Relaxed crystal structures

RbAuO (I4/mmm), relaxed in r2SCAN+rVV10:
{"group": "I4/mmm", "cell": {"a": 9.853, "c": 5.769}, "sites": [["Rb", "8j", 0.1952, 0.5, 0], ["Au", "8h", 0.1505, 0.1505, 0], ["O", "8i", 0.2907, 0, 0]]}

TlAuO (I-4m2), relaxed in r2SCAN+rVV10:
{"group": "I-4m2", "cell": {"a": 9.199, "c": 5.857}, "sites": [["Tl", "8i", 0.2848, 0, 0.4977], ["Au", "8g", 0.1605, 0.1605, 0], ["O", "8i", 0.3085, 0, 0.0654]]}

LaAuO (P213), relaxed in r2SCAN+rVV10:
{"group": "P2_13", "cell": {"a": 6.398}, "sites": [["La", "4a", 0.0854, 0.0854, 0.0854], ["Au", "4a", 0.3764, 0.3764, 0.3764], ["O", "4a", 0.6377, 0.6377, 0.6377]]}

LaAuO (R-3m), relaxed in r2SCAN+rVV10:
{"group": "R-3m", "cell": {"a": 4.036, "c": 26.861}, "sites": [["La", "6c", 0, 0, 0.2765], ["Au", "6c", 0, 0, 0.1377], ["O", "6c", 0, 0, 0.3665]]}

PbHgO (P4/nmm), relaxed in r2SCAN+rVV10:
{"group": "P4/nmm", "origin": 2, "cell": {"a": 3.976, "c": 8.625}, "sites": [["Pb", "2c", 0.25, 0.25, 0.1377], ["Hg", "2c", 0.25, 0.25, 0.5946], ["O", "2a", 0.75, 0.25, 0]]}

TlCuO (I-4m2), relaxed in r2SCAN+rVV10:
{"group": "I-4m2", "cell": {"a": 8.545, "c": 5.984}, "sites": [["Tl", "8i", 0.2883, 0, 0.5051], ["Cu", "8g", 0.1483, 0.1483, 0], ["O", "8i", 0.2877, 0, 0.0978]]}
